Relaxed structures from a DFT study of Cr on W's site in free-standing monolayer 2H-WS2

They can include metastable forms and reference structures, such as a clean host or a free molecule. Learned potentials proposed many of the starting structures, and made any amorphous part.

A slab (CrS72W35, charge +2, net moment 4 μB), relaxed in r2SCAN+rVV10:
108
Lattice="19.0199 0 0 -9.5099 16.4717 0 0 0 19" pbc="T T F"
S 3.192 1.843 7.941
S 6.355 1.832 7.936
S 9.513 1.831 7.935
S 12.682 1.829 7.937
S 15.86 1.815 7.941
S -1.576 4.569 7.936
S 1.589 4.592 7.92
S 4.764 4.587 7.936
S 7.934 4.58 7.936
S 11.099 4.573 7.938
S 14.265 4.571 7.94
S -3.171 7.314 7.937
S -0.005 7.32 7.938
S 3.172 7.323 7.935
S 6.343 7.322 7.934
S 9.511 7.324 7.937
S 12.683 7.322 7.935
S -4.761 10.068 7.937
S -1.588 10.064 7.935
S 1.577 10.059 7.934
S 4.743 10.06 7.934
S 7.925 10.068 7.936
S 11.092 10.068 7.939
S -6.341 12.822 7.936
S -3.172 12.806 7.938
S -0.01 12.807 7.935
S 3.155 12.802 7.934
S 6.314 12.791 7.934
S 9.502 12.827 7.94
S 1.575 15.549 7.936
S 4.725 15.544 7.935
S -4.738 15.551 7.92
S -1.581 15.557 7.937
S 0.022 1.764 8.007
S 7.895 15.539 7.954
S -7.971 15.609 8.007
W 3.234 0.012 9.5
W 9.512 0.002 9.501
W 12.662 0 9.501
W -1.582 2.749 9.5
W 7.932 2.75 9.501
W 11.097 2.74 9.501
W 14.277 2.736 9.501
W 1.628 2.794 9.5
W 4.775 2.756 9.5
W 0.008 5.486 9.5
W 3.17 5.495 9.5
W 6.348 5.494 9.5
W 9.518 5.495 9.501
W 12.679 5.494 9.501
W 15.852 5.479 9.5
W -4.753 8.237 9.5
W -1.593 8.237 9.5
W 1.583 8.23 9.5
W 4.758 8.236 9.499
W 7.922 8.239 9.5
W 11.098 8.233 9.5
W -3.173 10.974 9.5
W -0.003 10.979 9.5
W 3.156 10.975 9.5
W 6.332 10.965 9.499
W 9.508 10.995 9.499
W 12.672 10.988 9.5
W -7.919 13.727 9.5
W -4.754 13.735 9.5
W -1.59 13.726 9.5
W 1.574 13.716 9.5
W 4.738 13.716 9.5
W 7.885 13.713 9.5
W 6.309 16.442 9.5
Cr 9.377 16.393 9.499
W -3.166 16.469 9.5
S 0.022 1.763 10.992
S 7.896 15.539 11.046
S -7.97 15.609 10.992
S 3.192 1.843 11.058
S 6.355 1.832 11.065
S 9.513 1.831 11.066
S 12.682 1.829 11.064
S 15.86 1.815 11.06
S -1.576 4.568 11.064
S 1.589 4.591 11.079
S 4.764 4.587 11.064
S 7.933 4.58 11.065
S 11.099 4.574 11.064
S 14.265 4.571 11.062
S -3.171 7.314 11.063
S -0.005 7.32 11.062
S 3.172 7.323 11.064
S 6.343 7.322 11.065
S 9.511 7.325 11.063
S 12.683 7.322 11.065
S -4.761 10.068 11.063
S -1.588 10.064 11.065
S 1.577 10.059 11.065
S 4.744 10.06 11.064
S 7.925 10.068 11.063
S 11.091 10.068 11.061
S -6.341 12.822 11.064
S -3.173 12.806 11.062
S -0.01 12.807 11.066
S 3.155 12.802 11.066
S 6.314 12.791 11.065
S 9.502 12.827 11.06
S 1.575 15.549 11.065
S 4.725 15.543 11.066
S -4.739 15.551 11.08
S -1.582 15.556 11.064

A slab (CrS72W35, charge +2, net moment 2 μB), relaxed in r2SCAN+rVV10:
108
Lattice="19.0199 0 0 -9.5099 16.4717 0 0 0 19" pbc="T T F"
S 3.159 1.826 7.939
S 6.34 1.831 7.938
S 9.509 1.827 7.936
S 12.679 1.831 7.938
S 15.86 1.826 7.939
S -1.584 4.58 7.935
S 1.584 4.579 7.935
S 4.754 4.571 7.938
S 7.922 4.576 7.937
S 11.097 4.575 7.937
S 14.264 4.57 7.938
S -3.168 7.321 7.937
S -0.001 7.32 7.937
S 3.168 7.322 7.937
S 6.343 7.321 7.936
S 9.509 7.317 7.937
S 12.677 7.322 7.936
S -4.756 10.062 7.937
S -1.588 10.067 7.937
S 1.587 10.067 7.937
S 4.754 10.062 7.937
S 7.922 10.067 7.938
S 11.097 10.067 7.938
S -6.342 12.815 7.938
S -3.166 12.81 7.937
S -0.001 12.807 7.936
S 3.165 12.811 7.937
S 6.342 12.814 7.938
S 9.509 12.812 7.938
S -4.756 15.549 7.937
S 4.754 15.548 7.937
S -1.588 15.557 7.938
S 1.587 15.557 7.938
S -0.001 1.774 7.991
S -7.967 15.582 7.985
S 7.967 15.584 7.986
W 6.335 0.003 9.5
W 12.683 0.004 9.5
W 4.747 2.737 9.5
W 7.928 2.745 9.5
W 11.09 2.744 9.5
W 14.273 2.736 9.5
W -1.579 2.757 9.5
W 1.578 2.756 9.5
W 0 5.488 9.5
W 3.173 5.49 9.5
W 6.336 5.492 9.5
W 9.51 5.486 9.5
W 12.683 5.493 9.5
W 15.845 5.489 9.5
W -1.583 8.238 9.5
W 1.581 8.237 9.5
W 4.755 8.232 9.5
W 7.928 8.237 9.5
W 11.091 8.237 9.5
W 14.264 8.232 9.5
W -6.338 10.982 9.5
W -3.174 10.981 9.5
W 0 10.977 9.5
W 3.172 10.982 9.5
W 6.337 10.981 9.5
W 9.51 10.98 9.5
W -7.928 13.731 9.5
W -4.755 13.72 9.5
W -1.582 13.727 9.5
W 1.58 13.726 9.5
W 4.754 13.72 9.5
W 7.926 13.731 9.5
W -6.335 16.463 9.5
W 0 16.468 9.5
W 6.332 16.463 9.5
Cr 9.511 16.455 9.5
S -0.001 1.774 11.009
S -7.966 15.582 11.016
S 7.967 15.584 11.015
S 3.159 1.827 11.061
S 6.34 1.831 11.062
S 9.509 1.827 11.064
S 12.679 1.832 11.062
S 15.86 1.826 11.061
S -1.584 4.58 11.065
S 1.584 4.579 11.065
S 4.754 4.571 11.062
S 7.922 4.576 11.063
S 11.097 4.575 11.063
S 14.264 4.57 11.062
S -3.168 7.321 11.063
S -0.001 7.32 11.063
S 3.168 7.322 11.062
S 6.342 7.321 11.064
S 9.509 7.317 11.063
S 12.677 7.322 11.064
S -4.756 10.062 11.064
S -1.588 10.067 11.063
S 1.587 10.066 11.063
S 4.754 10.062 11.063
S 7.922 10.067 11.063
S 11.097 10.067 11.063
S -6.342 12.814 11.062
S -3.166 12.81 11.063
S -0.001 12.807 11.064
S 3.165 12.811 11.064
S 6.341 12.814 11.063
S 9.509 12.812 11.063
S -4.756 15.549 11.064
S 4.754 15.548 11.064
S -1.588 15.557 11.063
S 1.587 15.557 11.063

A slab (CrS72W35, charge +1, net moment 1 μB), relaxed in r2SCAN+rVV10:
108
Lattice="19.0199 0 0 -9.5099 16.4717 0 0 0 19" pbc="T T F"
S 3.166 1.828 7.938
S 6.34 1.83 7.938
S 9.509 1.83 7.937
S 12.682 1.831 7.939
S 15.86 1.824 7.941
S -1.581 4.579 7.937
S 1.583 4.573 7.939
S 4.753 4.574 7.939
S 7.925 4.576 7.938
S 11.096 4.575 7.938
S 14.265 4.573 7.939
S -3.169 7.32 7.938
S 0 7.322 7.938
S 3.17 7.321 7.938
S 6.341 7.32 7.939
S 9.509 7.32 7.938
S 12.679 7.322 7.937
S -4.756 10.066 7.937
S -1.585 10.067 7.937
S 1.587 10.065 7.938
S 4.755 10.065 7.938
S 7.925 10.068 7.939
S 11.095 10.066 7.938
S -6.339 12.816 7.938
S -3.167 12.809 7.936
S 0 12.81 7.937
S 3.169 12.81 7.938
S 6.341 12.814 7.939
S 9.51 12.816 7.939
S -4.758 15.553 7.937
S -1.585 15.557 7.937
S 1.586 15.556 7.939
S 4.755 15.551 7.938
S -0.001 1.776 7.99
S -7.971 15.583 7.987
S 7.973 15.586 7.992
W 3.169 0 9.5
W 6.336 -0.001 9.499
W 9.511 -0.001 9.499
W 12.682 0.004 9.5
W 1.579 2.743 9.501
W 4.754 2.741 9.5
W 7.925 2.747 9.5
W 11.093 2.743 9.5
W 14.274 2.74 9.5
W -1.579 2.756 9.5
W 0.003 5.49 9.501
W 3.169 5.492 9.501
W 6.337 5.489 9.5
W 9.511 5.489 9.5
W 12.681 5.493 9.5
W 15.847 5.487 9.5
W -4.754 8.235 9.499
W -1.585 8.239 9.5
W 1.583 8.234 9.501
W 4.756 8.235 9.501
W 7.925 8.239 9.5
W 11.093 8.234 9.5
W -6.341 10.985 9.499
W -3.172 10.98 9.499
W 0.002 10.979 9.5
W 3.171 10.983 9.5
W 6.338 10.98 9.501
W 9.512 10.984 9.5
W -7.926 13.727 9.5
W -4.751 13.724 9.499
W -1.584 13.728 9.499
W 1.583 13.724 9.5
W 4.757 13.724 9.501
W 7.924 13.734 9.501
Cr -9.496 16.464 9.501
W 6.334 16.461 9.501
S -0.001 1.776 11.011
S -7.969 15.582 11.013
S 7.973 15.586 11.011
S 3.167 1.827 11.062
S 6.34 1.829 11.061
S 9.509 1.829 11.062
S 12.682 1.831 11.061
S 15.859 1.825 11.06
S -1.581 4.579 11.063
S 1.583 4.573 11.063
S 4.753 4.574 11.062
S 7.925 4.576 11.062
S 11.096 4.575 11.061
S 14.264 4.573 11.061
S -3.17 7.32 11.061
S -0.001 7.323 11.063
S 3.17 7.321 11.063
S 6.341 7.32 11.062
S 9.509 7.32 11.062
S 12.679 7.322 11.062
S -4.756 10.066 11.061
S -1.585 10.067 11.062
S 1.586 10.065 11.062
S 4.755 10.066 11.063
S 7.925 10.068 11.062
S 11.096 10.066 11.061
S -6.338 12.816 11.061
S -3.167 12.81 11.062
S 0 12.81 11.062
S 3.169 12.811 11.063
S 6.341 12.814 11.063
S 9.511 12.816 11.063
S -4.758 15.553 11.061
S -1.585 15.557 11.062
S 1.586 15.556 11.061
S 4.754 15.551 11.064

A slab (CrS72W35), relaxed in r2SCAN+rVV10:
108
Lattice="19.0199 0 0 -9.5099 16.4717 0 0 0 19" pbc="T T F"
S 3.162 1.825 7.936
S 6.336 1.828 7.937
S 9.51 1.829 7.938
S 12.684 1.828 7.938
S 15.858 1.825 7.937
S -1.58 4.566 7.937
S 1.578 4.566 7.937
S 4.751 4.572 7.937
S 7.924 4.574 7.938
S 11.095 4.574 7.938
S 14.267 4.572 7.938
S -3.17 7.317 7.938
S 0 7.318 7.938
S 3.169 7.317 7.938
S 6.339 7.32 7.938
S 9.509 7.321 7.938
S 12.68 7.32 7.938
S -4.758 10.067 7.938
S -1.585 10.065 7.938
S 1.586 10.065 7.938
S 4.757 10.068 7.938
S 7.925 10.069 7.938
S 11.093 10.069 7.938
S -6.345 12.82 7.936
S -3.172 12.811 7.937
S 0.001 12.811 7.938
S 3.173 12.812 7.938
S 6.345 12.821 7.937
S 9.51 12.82 7.936
S -4.765 15.555 7.936
S -1.588 15.557 7.938
S 1.589 15.557 7.938
S 4.766 15.556 7.937
S 0 1.761 7.985
S -7.984 15.59 7.984
S 7.984 15.591 7.986
Cr 0.001 0 9.5
W 6.334 -0.001 9.499
W 9.51 -0.001 9.5
W 12.687 -0.001 9.5
W -1.577 2.735 9.501
W 1.577 2.735 9.5
W 4.75 2.742 9.5
W 7.923 2.743 9.5
W 11.096 2.743 9.5
W 14.27 2.742 9.501
W -3.167 5.484 9.5
W -0.001 5.486 9.5
W 3.166 5.484 9.5
W 6.337 5.489 9.5
W 9.509 5.49 9.5
W 12.681 5.489 9.5
W -4.756 8.235 9.5
W -1.585 8.233 9.5
W 1.584 8.233 9.5
W 4.755 8.235 9.5
W 7.924 8.237 9.5
W 11.094 8.237 9.5
W -6.343 10.986 9.5
W -3.171 10.981 9.499
W 0 10.98 9.5
W 3.172 10.982 9.5
W 6.343 10.987 9.5
W 9.509 10.987 9.5
W -7.929 13.737 9.5
W -4.758 13.727 9.499
W -1.586 13.726 9.5
W 1.587 13.726 9.5
W 4.759 13.729 9.501
W 7.93 13.737 9.501
W -6.351 16.468 9.5
W 6.352 16.469 9.501
S 0 1.761 11.016
S -7.982 15.589 11.016
S 7.985 15.591 11.016
S 3.162 1.824 11.063
S 6.336 1.828 11.062
S 9.509 1.829 11.062
S 12.683 1.829 11.063
S 15.858 1.825 11.064
S -1.58 4.566 11.064
S 1.579 4.566 11.064
S 4.752 4.572 11.062
S 7.923 4.574 11.062
S 11.095 4.574 11.062
S 14.267 4.573 11.063
S -3.17 7.317 11.062
S 0 7.318 11.063
S 3.169 7.317 11.062
S 6.339 7.32 11.062
S 9.509 7.321 11.062
S 12.68 7.32 11.062
S -4.758 10.067 11.062
S -1.586 10.065 11.062
S 1.586 10.065 11.062
S 4.757 10.068 11.062
S 7.926 10.069 11.063
S 11.094 10.069 11.062
S -6.344 12.82 11.063
S -3.172 12.811 11.062
S 0 12.811 11.062
S 3.172 12.812 11.063
S 6.345 12.82 11.064
S 9.511 12.82 11.064
S -4.765 15.555 11.063
S -1.588 15.557 11.062
S 1.588 15.557 11.062
S 4.766 15.556 11.064

A slab (CrS72W35, net moment 2 μB), relaxed in r2SCAN+rVV10:
108
Lattice="19.0199 0 0 -9.5099 16.4717 0 0 0 19" pbc="T T F"
S 3.164 1.82 7.938
S 6.338 1.827 7.937
S 9.504 1.83 7.937
S 12.667 1.832 7.936
S 15.834 1.839 7.944
S -1.585 4.591 7.922
S 1.579 4.561 7.937
S 4.75 4.57 7.94
S 7.92 4.576 7.937
S 11.089 4.579 7.938
S 14.256 4.584 7.936
S -3.17 7.322 7.937
S 0.003 7.318 7.939
S 3.17 7.316 7.937
S 6.339 7.321 7.938
S 9.506 7.324 7.937
S 12.676 7.325 7.936
S -4.749 10.062 7.936
S -1.579 10.062 7.936
S 1.59 10.063 7.937
S 4.759 10.068 7.938
S 7.927 10.072 7.94
S 11.096 10.068 7.937
S -6.324 12.801 7.937
S -3.159 12.804 7.936
S 0.006 12.807 7.936
S 3.173 12.809 7.939
S 6.349 12.824 7.937
S 9.515 12.82 7.938
S -7.903 15.543 7.946
S -4.739 15.547 7.937
S 4.74 15.548 7.923
S -1.58 15.552 7.936
S 1.583 15.555 7.937
S -0.022 1.754 8.009
S 7.979 15.613 8.009
W 9.509 -0.001 9.5
W 12.677 0 9.5
W 15.788 0.006 9.5
W 1.58 2.733 9.5
W 4.751 2.737 9.5
W 7.92 2.745 9.5
W 11.086 2.746 9.5
W 14.25 2.753 9.5
W 17.399 2.794 9.5
W -3.172 5.492 9.499
W -0.002 5.484 9.5
W 3.164 5.484 9.5
W 6.336 5.49 9.5
W 9.505 5.493 9.5
W 12.674 5.497 9.5
W -4.755 8.236 9.5
W -1.583 8.234 9.5
W 1.589 8.233 9.5
W 4.755 8.235 9.5
W 7.923 8.239 9.5
W 11.092 8.239 9.5
W -6.333 10.974 9.5
W -3.163 10.976 9.5
W 0.005 10.977 9.5
W 3.174 10.979 9.5
W 6.342 10.988 9.501
W 9.515 10.988 9.501
W -7.905 13.718 9.501
W -4.74 13.717 9.5
W -1.578 13.722 9.5
W 1.587 13.724 9.5
W 4.759 13.73 9.5
W 7.933 13.735 9.501
Cr -9.357 16.383 9.501
W -6.324 16.458 9.501
W -3.161 16.468 9.5
S -0.023 1.755 10.992
S 7.978 15.613 10.993
S 3.164 1.82 11.063
S 6.338 1.827 11.063
S 9.504 1.83 11.063
S 12.667 1.832 11.063
S 15.833 1.839 11.056
S -1.586 4.592 11.077
S 1.578 4.561 11.064
S 4.75 4.57 11.061
S 7.92 4.576 11.063
S 11.089 4.578 11.062
S 14.256 4.584 11.063
S -3.17 7.322 11.062
S 0.003 7.318 11.061
S 3.17 7.316 11.063
S 6.339 7.321 11.063
S 9.507 7.323 11.063
S 12.677 7.325 11.063
S -4.749 10.062 11.064
S -1.579 10.062 11.063
S 1.589 10.063 11.063
S 4.759 10.067 11.063
S 7.927 10.071 11.061
S 11.097 10.068 11.063
S -6.324 12.801 11.064
S -3.159 12.804 11.064
S 0.006 12.807 11.063
S 3.173 12.809 11.061
S 6.349 12.824 11.064
S 9.515 12.82 11.064
S -7.903 15.543 11.055
S -4.738 15.547 11.064
S 4.74 15.548 11.078
S -1.579 15.552 11.064
S 1.583 15.555 11.062

A slab (CrS72W35, charge +1, net moment 1 μB), relaxed in HSE06:
108
Lattice="18.9535 0 0 -9.4768 16.4142 0 0 0 19" pbc="T T F"
S 3.16 1.823 7.941
S 6.32 1.825 7.941
S 9.477 1.824 7.94
S 12.639 1.824 7.942
S -1.575 4.585 7.935
S 1.584 4.572 7.938
S 4.741 4.561 7.941
S 7.9 4.56 7.94
S 11.059 4.558 7.942
S 14.217 4.556 7.942
S -3.161 7.3 7.943
S 0.001 7.305 7.94
S 3.161 7.299 7.939
S 6.32 7.294 7.941
S 9.478 7.293 7.94
S 12.635 7.295 7.94
S -4.739 10.031 7.941
S -1.581 10.034 7.94
S 1.578 10.032 7.941
S 4.736 10.027 7.939
S 7.897 10.028 7.941
S 11.057 10.029 7.942
S -6.314 12.766 7.941
S -3.157 12.766 7.941
S -0.003 12.766 7.94
S 3.151 12.761 7.94
S 6.309 12.756 7.939
S 9.478 12.766 7.941
S -4.736 15.499 7.941
S -1.58 15.503 7.941
S 1.575 15.502 7.943
S 4.718 15.486 7.935
S 0.001 1.8 7.995
S 15.816 1.811 7.954
S -7.926 15.519 7.978
S 7.918 15.512 7.995
W 3.168 0.001 9.5
W 6.318 0.001 9.5
W 9.474 0.002 9.5
W 12.633 0.003 9.5
W 4.74 2.736 9.499
W 7.9 2.737 9.5
W 11.058 2.733 9.5
W 14.227 2.728 9.5
W -1.565 2.784 9.5
W 1.586 2.753 9.499
W 0.004 5.482 9.5
W 3.163 5.479 9.499
W 6.32 5.47 9.5
W 9.478 5.47 9.5
W 12.639 5.472 9.5
W 15.791 5.472 9.5
W -1.579 8.213 9.5
W 1.581 8.21 9.5
W 4.74 8.206 9.5
W 7.899 8.206 9.5
W 11.056 8.204 9.5
W 14.212 8.208 9.5
W -6.319 10.942 9.5
W -3.16 10.943 9.5
W -0.001 10.944 9.5
W 3.158 10.94 9.5
W 6.314 10.935 9.5
W 9.478 10.942 9.5
W -7.894 13.67 9.5
W -4.736 13.677 9.5
W -1.58 13.68 9.5
W 1.575 13.675 9.5
W 4.731 13.669 9.5
W 7.885 13.665 9.5
Cr -9.447 16.397 9.5
W 6.284 16.377 9.5
S 0.002 1.8 11.005
S 15.817 1.811 11.047
S -7.926 15.519 11.022
S 7.919 15.513 11.005
S 3.16 1.823 11.058
S 6.32 1.825 11.058
S 9.477 1.825 11.06
S 12.639 1.824 11.059
S -1.575 4.585 11.065
S 1.584 4.572 11.061
S 4.74 4.561 11.058
S 7.899 4.56 11.059
S 11.059 4.558 11.058
S 14.217 4.556 11.058
S -3.16 7.299 11.057
S 0.001 7.305 11.06
S 3.161 7.299 11.06
S 6.32 7.294 11.058
S 9.478 7.293 11.059
S 12.635 7.295 11.06
S -4.74 10.031 11.06
S -1.581 10.034 11.06
S 1.579 10.031 11.059
S 4.736 10.027 11.06
S 7.897 10.028 11.058
S 11.057 10.029 11.059
S -6.314 12.766 11.059
S -3.157 12.766 11.059
S -0.003 12.766 11.06
S 3.151 12.76 11.06
S 6.309 12.756 11.061
S 9.478 12.766 11.059
S -4.736 15.499 11.059
S -1.58 15.503 11.06
S 1.575 15.502 11.058
S 4.718 15.486 11.065

A slab (CrS72W35), relaxed in HSE06:
108
Lattice="18.9535 0 0 -9.4768 16.4142 0 0 0 19" pbc="T T F"
S 3.149 1.818 7.941
S 6.313 1.823 7.943
S 9.476 1.824 7.942
S 12.64 1.823 7.941
S 15.804 1.819 7.94
S -1.574 4.549 7.942
S 1.573 4.549 7.943
S 4.735 4.556 7.943
S 7.896 4.559 7.943
S 11.057 4.559 7.942
S 14.218 4.557 7.942
S -3.158 7.292 7.943
S 0 7.292 7.943
S 3.158 7.291 7.943
S 6.317 7.295 7.943
S 9.476 7.296 7.942
S 12.636 7.295 7.942
S -4.741 10.033 7.943
S -1.58 10.03 7.942
S 1.58 10.03 7.942
S 4.741 10.033 7.942
S 7.898 10.035 7.942
S 11.055 10.035 7.942
S -6.323 12.777 7.942
S -3.161 12.768 7.942
S 0 12.767 7.942
S 3.161 12.768 7.941
S 6.324 12.777 7.941
S 9.477 12.778 7.94
S -4.75 15.502 7.942
S -1.583 15.503 7.943
S 1.583 15.503 7.942
S 4.75 15.502 7.94
S 0 1.75 7.992
S -7.961 15.539 7.992
S 7.962 15.54 7.991
Cr 0 0 9.5
W 6.311 0 9.5
W 9.477 0 9.499
W 12.643 0 9.498
W -1.569 2.723 9.5
W 1.569 2.722 9.501
W 4.732 2.732 9.501
W 7.895 2.734 9.5
W 11.058 2.734 9.499
W 14.221 2.732 9.499
W -3.156 5.465 9.5
W 0 5.467 9.5
W 3.155 5.465 9.501
W 6.315 5.47 9.5
W 9.476 5.471 9.5
W 12.637 5.47 9.499
W -4.739 8.207 9.5
W -1.579 8.205 9.5
W 1.579 8.205 9.5
W 4.738 8.207 9.5
W 7.897 8.209 9.5
W 11.056 8.209 9.5
W -6.321 10.949 9.5
W -3.161 10.944 9.5
W 0 10.943 9.499
W 3.161 10.944 9.499
W 6.321 10.949 9.499
W 9.476 10.95 9.5
W -7.903 13.693 9.5
W -4.742 13.681 9.5
W -1.581 13.679 9.5
W 1.581 13.679 9.499
W 4.742 13.681 9.499
W 7.904 13.694 9.499
W -6.333 16.411 9.501
W 6.334 16.412 9.499
S 0 1.749 11.009
S -7.961 15.539 11.009
S 7.961 15.54 11.007
S 3.149 1.818 11.06
S 6.314 1.822 11.058
S 9.477 1.823 11.057
S 12.64 1.822 11.056
S 15.804 1.818 11.059
S -1.574 4.549 11.058
S 1.573 4.549 11.059
S 4.735 4.556 11.058
S 7.896 4.559 11.058
S 11.057 4.559 11.057
S 14.218 4.556 11.057
S -3.159 7.291 11.057
S 0 7.292 11.058
S 3.158 7.292 11.057
S 6.317 7.295 11.058
S 9.476 7.296 11.057
S 12.636 7.295 11.057
S -4.741 10.033 11.057
S -1.58 10.03 11.057
S 1.58 10.031 11.057
S 4.741 10.034 11.057
S 7.898 10.035 11.057
S 11.055 10.035 11.057
S -6.323 12.776 11.058
S -3.161 12.768 11.057
S 0.001 12.767 11.057
S 3.162 12.768 11.056
S 6.324 12.777 11.057
S 9.477 12.778 11.059
S -4.75 15.502 11.059
S -1.582 15.503 11.057
S 1.583 15.503 11.056
S 4.75 15.502 11.057

A slab (CrS72W35, charge +2), relaxed in HSE06:
108
Lattice="18.9535 0 0 -9.4768 16.4142 0 0 0 19" pbc="T T F"
S 9.466 1.821 7.942
S 12.637 1.83 7.931
S 15.812 1.819 7.93
S -1.569 4.556 7.942
S 7.892 4.563 7.949
S 11.059 4.557 7.938
S 14.214 4.556 7.935
S -3.15 7.289 7.941
S -0.003 7.287 7.948
S 6.321 7.288 7.947
S 9.47 7.291 7.94
S 12.636 7.302 7.937
S -4.745 10.031 7.94
S -1.58 10.035 7.942
S 1.585 10.023 7.942
S 4.735 10.024 7.939
S 7.899 10.038 7.936
S 11.062 10.032 7.936
S -6.32 12.784 7.939
S -3.156 12.765 7.943
S -0.008 12.763 7.939
S 3.16 12.771 7.932
S 6.331 12.771 7.928
S 9.476 12.775 7.932
S -4.754 15.501 7.948
S -1.587 15.511 7.945
S 1.584 15.5 7.934
S 4.746 15.5 7.926
S 0.002 1.746 7.994
S 3.151 1.825 7.953
S 6.315 1.82 7.953
S 1.582 4.545 7.952
S 4.729 4.551 7.957
S 3.158 7.293 7.951
S -7.946 15.536 7.991
S 7.97 15.547 7.981
W 3.145 0.007 9.51
W 12.643 0.011 9.487
W -1.571 2.733 9.498
W 1.559 2.717 9.511
W 4.742 2.725 9.516
W 7.895 2.745 9.508
W 11.048 2.729 9.495
W 14.23 2.727 9.49
W 0.011 5.459 9.508
W 3.155 5.475 9.514
W 6.306 5.465 9.511
W 9.487 5.465 9.501
W 12.637 5.481 9.494
W 15.789 5.459 9.497
W -4.729 8.201 9.497
W -1.579 8.216 9.502
W 1.57 8.199 9.506
W 4.749 8.201 9.505
W 7.897 8.22 9.499
W 11.047 8.204 9.495
W -3.169 10.938 9.5
W 0.01 10.937 9.499
W 6.312 10.944 9.492
W 9.487 10.945 9.493
W -6.322 10.96 9.497
W 3.161 10.954 9.495
W -4.732 13.675 9.504
W -1.58 13.69 9.501
W 1.572 13.673 9.492
W 4.754 13.675 9.486
W 7.903 13.705 9.488
W 11.043 13.687 9.498
Cr -9.459 16.403 9.498
W -3.176 16.409 9.509
W 0.01 16.408 9.498
W 6.325 16.407 9.487
S -0.009 1.74 11.012
S 12.641 1.826 11.048
S 3.165 12.777 11.049
S 6.329 12.776 11.047
S -7.955 15.529 11.014
S 1.593 15.5 11.05
S 4.746 15.499 11.044
S 7.961 15.543 11
S 3.147 1.821 11.074
S 6.322 1.818 11.071
S 9.477 1.819 11.059
S 15.805 1.812 11.051
S 1.576 4.545 11.072
S -1.578 4.552 11.06
S 4.731 4.554 11.073
S 7.9 4.565 11.065
S 11.065 4.555 11.055
S 14.212 4.551 11.052
S -3.155 7.287 11.056
S -0.007 7.29 11.064
S 3.159 7.301 11.067
S 6.326 7.296 11.064
S 9.474 7.295 11.057
S 12.636 7.3 11.054
S -4.748 10.029 11.055
S -1.58 10.037 11.059
S 1.587 10.031 11.059
S 4.738 10.035 11.055
S 7.899 10.044 11.053
S 11.059 10.033 11.053
S -6.325 12.78 11.059
S -3.154 12.763 11.06
S -0.001 12.765 11.056
S 9.469 12.775 11.053
S -4.754 15.495 11.068
S -1.578 15.508 11.061

A slab (CrS72W35, charge -1, net moment 1 μB), relaxed in r2SCAN+rVV10:
108
Lattice="19.0199 0 0 -9.5099 16.4717 0 0 0 19" pbc="T T F"
S 3.203 1.848 7.929
S 6.355 1.832 7.938
S 9.517 1.83 7.939
S 12.685 1.825 7.939
S 15.863 1.817 7.942
S -1.572 4.555 7.938
S 1.587 4.569 7.928
S 4.764 4.587 7.938
S 7.933 4.58 7.938
S 11.102 4.576 7.94
S 14.273 4.568 7.941
S -3.167 7.313 7.94
S 0 7.313 7.94
S 3.168 7.318 7.937
S 6.343 7.327 7.939
S 9.514 7.326 7.939
S 12.683 7.322 7.939
S -4.76 10.071 7.94
S -1.589 10.063 7.938
S 1.578 10.061 7.938
S 4.748 10.063 7.938
S 7.923 10.073 7.939
S 11.093 10.076 7.94
S -6.351 12.833 7.938
S -3.176 12.814 7.94
S -0.007 12.807 7.938
S 3.158 12.804 7.937
S 6.322 12.803 7.935
S 9.505 12.829 7.941
S 4.739 15.545 7.935
S -4.758 15.561 7.928
S -1.587 15.556 7.937
S 1.579 15.552 7.938
S 0.023 1.74 8
S -7.989 15.62 7.999
S 7.914 15.551 7.96
W 3.208 0.045 9.5
W -1.568 2.728 9.501
W 7.936 2.748 9.5
W 11.102 2.744 9.501
W 14.273 2.735 9.501
W 1.642 2.753 9.5
W 4.774 2.756 9.5
W -3.159 5.479 9.501
W 0.006 5.479 9.5
W 3.165 5.49 9.5
W 6.348 5.498 9.5
W 9.516 5.494 9.501
W 12.687 5.49 9.501
W -4.753 8.236 9.5
W -1.585 8.232 9.5
W 1.584 8.232 9.5
W 4.752 8.235 9.5
W 7.927 8.243 9.501
W 11.099 8.242 9.501
W -6.344 10.996 9.5
W -3.172 10.982 9.5
W -0.006 10.977 9.5
W 3.162 10.976 9.501
W 6.331 10.978 9.501
W 9.505 10.992 9.501
W -7.93 13.75 9.5
W -4.761 13.737 9.5
W -1.588 13.727 9.5
W 1.577 13.721 9.501
W 4.739 13.717 9.501
W 7.898 13.721 9.501
Cr 9.397 16.405 9.501
W -3.171 16.467 9.5
W -0.001 16.469 9.501
W 3.163 16.465 9.501
W 6.322 16.451 9.501
S 0.023 1.741 11.001
S -7.988 15.621 11.001
S 7.915 15.551 11.042
S 3.203 1.848 11.07
S 6.355 1.832 11.061
S 9.517 1.83 11.062
S 12.685 1.825 11.063
S 15.863 1.817 11.06
S -1.571 4.555 11.063
S 1.587 4.569 11.072
S 4.764 4.587 11.061
S 7.932 4.58 11.062
S 11.102 4.576 11.062
S 14.273 4.568 11.061
S -3.167 7.314 11.061
S 0 7.313 11.061
S 3.168 7.318 11.063
S 6.343 7.327 11.062
S 9.514 7.326 11.062
S 12.684 7.323 11.062
S -4.76 10.071 11.061
S -1.59 10.063 11.063
S 1.578 10.061 11.063
S 4.748 10.062 11.064
S 7.923 10.073 11.063
S 11.093 10.077 11.061
S -6.35 12.833 11.063
S -3.176 12.814 11.06
S -0.007 12.807 11.063
S 3.158 12.804 11.065
S 6.322 12.803 11.067
S 9.506 12.829 11.06
S 4.739 15.545 11.067
S -4.758 15.561 11.072
S -1.588 15.556 11.063
S 1.579 15.552 11.064
